Relaxed structures from a DFT study of C at the asymmetric 52.2° grain boundary (3 -4 0)/(2 -11 10) (Σ75) in CsCl-type RuAl

They can include metastable forms and reference structures, such as a clean host or a free molecule. Learned potentials proposed many of the starting structures, and made any amorphous part.

A form of the boundary (Al155C8Ru155), relaxed in r2SCAN:
318
Lattice="8.9491 0 0.0008 -2.983 14.9152 -0.0158 2.0975 -0.6287 31.9707" pbc="T T T"
Ru 4.478 7.421 -0.002
Ru -1.492 7.458 0
Ru 1.491 7.461 0.001
Al 2.98 5.363 0.249
Al 0.002 5.365 0.259
Al 5.971 5.361 0.255
Ru 1.489 3.278 0.576
Ru 4.47 3.283 0.582
Ru 7.465 3.279 0.583
Al -0.008 1.188 0.891
Al 2.98 1.192 0.9
Al 5.966 1.195 0.892
Ru -1.497 14.017 1.199
Ru 1.492 14.017 1.191
Ru 4.466 14.017 1.197
Al -0.006 11.929 1.487
Al 2.99 11.93 1.512
Al 5.957 11.935 1.518
Ru -1.495 9.848 1.832
Ru 1.496 9.848 1.834
Ru 4.483 9.847 1.841
Al 0.003 7.759 2.095
Al 2.999 7.761 2.096
Al 5.974 7.754 2.095
Ru 1.503 5.665 2.337
Ru 4.479 5.66 2.333
Ru 7.466 5.659 2.346
Al 0.003 3.571 2.666
Al 2.971 3.568 2.666
Al 5.968 3.575 2.67
Ru 1.468 1.477 2.981
Ru 4.475 1.49 2.977
Ru 7.442 1.481 2.995
Al 0.003 14.321 3.278
Al 2.969 14.311 3.292
Al 5.926 14.312 3.288
Ru -1.486 12.233 3.584
Ru 1.47 12.213 3.573
Ru 4.464 12.23 3.619
Al -0.013 10.151 3.95
Al 3.015 10.157 3.963
Al 5.97 10.161 3.968
Ru 1.517 8.079 4.17
Ru 4.502 8.069 4.197
Ru 7.469 8.071 4.18
Al 5.977 5.949 4.394
Al 0.033 5.964 4.394
Al 3.005 5.956 4.395
Ru 4.463 3.876 4.742
Ru 1.476 3.867 4.754
Ru 7.467 3.864 4.753
Al 2.953 1.803 5.033
Al -0.04 1.799 5.091
Al 5.956 1.802 5.094
Ru -1.536 14.639 5.332
Ru 1.462 14.638 5.388
Ru 4.414 14.613 5.433
Al 2.863 12.539 5.626
Al 6.039 12.531 5.636
Al 0 12.533 5.666
Ru 1.498 10.459 6.05
Ru -1.491 10.461 6.095
Al 0.037 8.379 6.248
Ru 4.517 10.5 6.153
Al 3.045 8.401 6.27
Al 6.032 8.39 6.32
Ru 7.502 6.251 6.446
Ru 1.567 6.282 6.486
Ru 4.538 6.283 6.505
Al 5.955 4.2 6.724
Al 0.019 4.231 6.798
Al 2.968 4.219 6.781
Ru 4.374 2.199 7.192
Al 8.913 -0.031 7.336
Al 2.862 0.074 7.275
Ru 1.417 2.18 7.268
Ru 7.429 2.196 7.401
Al 5.833 0.108 7.478
Ru 4.436 12.787 7.631
Ru -1.478 12.891 7.857
Al 0.018 10.66 8.081
Al 2.925 10.781 8.115
Ru 1.373 12.836 8.064
Al 0.102 6.487 8.393
Ru 1.626 8.612 8.446
Al 6.079 10.701 8.396
Al 6.132 6.433 8.452
Al 3.1 6.451 8.462
Ru 7.626 8.544 8.483
C 8.965 1.768 8.56
Ru 4.59 8.591 8.568
C 4.332 3.385 8.689
Ru 1.143 0.48 9.596
C 3.094 9.259 9.628
Ru 5.702 13.228 9.625
Al 3.722 -0.073 9.684
Ru 3.256 13.874 9.682
Ru 5.196 1.954 9.798
C 2.142 12.124 9.814
Al 2.609 2.62 9.9
Ru 0.121 3.269 9.85
Al 7.542 1.177 9.953
Ru 4.137 4.707 10.084
Al 6.646 4.013 10.261
Al 1.489 5.414 10.501
Ru 7.846 6.174 10.464
Ru 2.952 7.538 10.697
Al 0.387 8.201 10.728
Al 5.413 6.943 10.831
Ru 6.882 9.056 10.812
Ru 2.021 10.329 10.892
Al 4.523 9.624 11.131
Al -0.47 10.972 11.267
Ru 6.069 11.634 11.316
Ru 1.109 12.98 11.307
Al 3.633 12.334 11.546
Al -1.35 13.78 11.64
Ru 3.099 0.946 11.822
Ru 5.118 14.479 11.764
Al 5.572 0.272 11.866
Al 0.61 1.685 11.985
Ru 7.068 2.351 12.106
Al 4.581 3.033 12.163
Ru 2.094 3.725 12.184
Al 8.537 4.437 12.367
Ru 6.01 5.125 12.495
Al 3.515 5.826 12.64
Ru 1.01 6.552 12.674
Al 7.463 7.263 12.792
Ru 4.976 7.948 12.986
Al 2.501 8.62 13.029
Ru 0.048 9.309 13.031
Al 6.528 9.979 13.314
Ru 4.022 10.699 13.322
Al 1.537 11.398 13.395
Ru -0.928 12.106 13.474
Al 5.542 12.786 13.665
Ru 3.044 13.493 13.695
Al 0.575 14.193 13.769
Ru 1.07 -0.018 13.886
Al 7.523 0.68 14.051
Ru 5.04 1.367 14.092
Al 2.559 2.057 14.137
Ru 9.03 2.762 14.274
Al 6.538 3.447 14.397
Ru 4.04 4.125 14.459
Al 1.556 4.835 14.528
Ru 8.017 5.542 14.676
Al 5.525 6.203 14.791
Ru 3.026 6.934 14.9
Al 0.54 7.646 14.975
Ru 7.012 8.303 15.128
Al 4.517 9.036 15.249
Ru 2.03 9.722 15.283
Al -0.449 10.401 15.384
Ru 6.017 11.11 15.534
Al 3.525 11.804 15.6
Ru 1.04 12.491 15.666
Al -1.435 13.194 15.782
Ru 5.023 13.884 15.91
Al 2.542 14.584 15.969
Ru 3.044 0.369 16.06
Al 9.501 1.059 16.188
Ru 7.026 1.762 16.304
Al 4.541 2.449 16.37
Ru 2.05 3.143 16.436
Al 8.515 3.853 16.586
Ru 6.036 4.531 16.687
Al 3.55 5.217 16.721
Ru 1.055 5.95 16.842
Al 7.527 6.607 16.995
Ru 5.041 7.319 17.07
Al 2.542 8.05 17.179
Ru 0.049 8.711 17.294
Al 6.51 9.418 17.441
Ru 4.027 10.128 17.511
Al 1.529 10.806 17.573
Ru -0.964 11.491 17.696
Al 5.508 12.196 17.833
Ru 3.026 12.886 17.878
Al 0.544 13.573 17.919
Ru 6.997 14.271 18.084
Al 7.492 0.06 18.2
Ru 5.022 0.76 18.275
Al 2.524 1.467 18.305
Ru 8.994 2.147 18.496
Al 6.53 2.855 18.575
Ru 4.044 3.555 18.648
Al 1.539 4.274 18.656
Ru 8.019 4.944 18.938
Al 5.565 5.633 18.94
Ru 3.09 6.305 18.984
Al 0.604 6.99 19.178
Ru 7.056 7.701 19.296
Al 4.551 8.427 19.33
Ru 2.057 9.128 19.475
Al -0.47 9.816 19.603
Ru 5.973 10.528 19.785
Al 3.485 11.22 19.806
Ru 0.998 11.902 19.863
Al 7.456 12.568 19.985
Ru 4.967 13.307 20.147
Al 2.495 13.981 20.104
Ru 2.949 -0.226 20.205
Al 9.416 0.473 20.33
Al 4.434 1.919 20.424
Ru 6.957 1.273 20.663
Ru 1.998 2.619 20.653
Al 8.536 3.281 20.702
Al 3.544 4.629 20.839
Ru 6.045 3.925 21.078
Al 2.653 7.31 21.139
Ru 1.185 5.197 21.158
Al 7.679 6.052 21.242
Ru 5.115 6.716 21.273
Ru 0.221 8.079 21.506
Al 6.577 8.839 21.468
Al 1.42 10.24 21.708
Ru 3.929 9.546 21.886
Al 0.525 13.076 22.017
Ru 7.946 10.984 22.119
Al 5.458 11.633 22.07
C 5.924 2.129 22.156
Ru 2.87 12.3 22.172
Ru 4.81 0.38 22.288
Ru 2.364 1.025 22.344
C 4.973 4.994 22.342
Al 4.345 14.326 22.286
Ru 6.923 13.773 22.374
C 3.735 10.868 23.281
Ru 3.477 5.662 23.402
C -0.899 12.485 23.41
Ru 6.441 5.641 23.524
Ru 0.44 5.71 23.487
Al 1.935 7.82 23.517
Al 4.967 7.802 23.508
Al 1.987 3.552 23.574
Al 7.964 7.766 23.576
Ru 6.694 1.417 23.906
Al 5.142 3.472 23.855
Al 8.048 3.593 23.889
Ru 9.545 1.362 24.112
Ru 3.63 1.466 24.339
Al 2.234 14.145 24.491
Ru 0.637 12.057 24.569
Al -0.847 14.284 24.634
Ru 6.65 12.073 24.701
Al 5.205 14.179 24.695
Ru 3.692 12.054 24.778
Al 5.098 10.034 25.188
Al 8.048 10.022 25.171
Al 2.112 10.053 25.246
Ru 0.565 8.002 25.523
Ru 3.528 7.97 25.465
Ru 6.5 7.971 25.484
Al 2.034 5.863 25.65
Al 5.021 5.852 25.7
Al 8.029 5.874 25.721
Ru 3.549 3.753 25.817
Ru 6.569 3.794 25.92
Ru 9.558 3.792 25.874
Al 2.027 1.722 26.334
Al 5.203 1.714 26.343
Al 8.066 1.72 26.303
Ru 3.652 -0.36 26.537
Ru 6.604 -0.385 26.582
Ru 9.602 -0.386 26.638
Al 5.114 12.45 26.937
Al 2.11 12.451 26.875
Al 8.107 12.454 26.878
Ru 0.599 10.389 27.217
Ru 3.604 10.377 27.228
Ru 6.59 10.386 27.216
Al 2.089 8.304 27.575
Al 5.062 8.297 27.574
Al 8.034 8.29 27.576
Ru 0.598 6.182 27.789
Ru 3.564 6.184 27.773
Ru 6.55 6.174 27.8
Al 2.097 4.092 28.002
Al 5.052 4.096 28.006
Al 8.08 4.102 28.02
Ru 3.602 2.023 28.351
Ru 6.596 2.04 28.397
Ru 9.552 2.02 28.385
Al 2.14 -0.059 28.682
Al 5.097 -0.058 28.678
Al 8.064 -0.068 28.691
Ru 0.625 12.772 28.975
Ru 3.592 12.763 28.993
Ru 6.599 12.776 28.989
Al 2.099 10.679 29.3
Al 5.095 10.685 29.304
Al 8.064 10.683 29.304
Ru 0.6 8.594 29.624
Ru 3.587 8.593 29.637
Ru 6.563 8.588 29.633
Al 2.093 6.499 29.875
Al 5.067 6.493 29.874
Al 8.064 6.495 29.875
Ru 3.583 4.406 30.129
Ru 6.571 4.405 30.136
Ru 9.562 4.405 30.138
Al 2.109 2.318 30.452
Al 5.076 2.323 30.458
Al 8.072 2.324 30.483
Ru 3.6 0.236 30.772
Ru 6.575 0.236 30.779
Ru 9.564 0.236 30.771
Al 2.1 13.058 31.077
Al 5.087 13.061 31.069
Al 8.075 13.065 31.079
Ru 0.602 10.974 31.387
Ru 3.597 10.97 31.388
Ru 6.578 10.976 31.394
Al 2.095 8.892 31.715
Al 5.087 8.89 31.721
Al 8.065 8.888 31.711
